Relaxed crystal structures

KNaPtO2 (Pmmn), relaxed in r2SCAN:
{"group": "Pmmn", "origin": 2, "cell": {"a": 4.974, "b": 3.17, "c": 9.835}, "sites": [["Pt", "2a", 0.25, 0.25, 0.2342], ["O", "2b", 0.25, 0.75, 0.1007], ["O", "2b", 0.25, 0.75, 0.3665], ["Na", "2a", 0.25, 0.25, 0.9316], ["K", "2a", 0.25, 0.25, 0.5827]]}

KNaPtO2 (P21/m), relaxed in r2SCAN:
{"group": "P2_1/m", "cell": {"a": 3.154, "b": 4.861, "c": 10.009, "beta": 94.34}, "sites": [["Pt", "2e", 0.2997, 0.25, 0.2311], ["O", "2e", 0.7693, 0.25, 0.0992], ["O", "2e", 0.8351, 0.25, 0.3635], ["Na", "2e", 0.2284, 0.25, 0.9306], ["K", "2e", 0.3659, 0.25, 0.5826]]}

Na4NiPtO4 (Pmmm), relaxed in r2SCAN:
{"group": "Pmmm", "cell": {"a": 4.554, "b": 2.97, "c": 9.497}, "sites": [["Pt", "1a", 0, 0, 0], ["Ni", "1h", 0.5, 0.5, 0.5], ["O", "2r", 0, 0.5, 0.1462], ["O", "2s", 0.5, 0, 0.372], ["Na", "2q", 0, 0, 0.3286], ["Na", "2t", 0.5, 0.5, 0.1827]]}

Na2AgAuO4 (P2/m), relaxed in r2SCAN:
{"group": "P2/m", "cell": {"a": 6.461, "b": 2.999, "c": 6.458, "beta": 123.17}, "sites": [["Au", "1a", 0, 0, 0], ["Ag", "1e", 0.5, 0.5, 0], ["Na", "1f", 0, 0.5, 0.5], ["Na", "1g", 0.5, 0, 0.5], ["O", "2m", 0.3382, 0, 0.753], ["O", "2n", 0.836, 0.5, 0.7543]]}
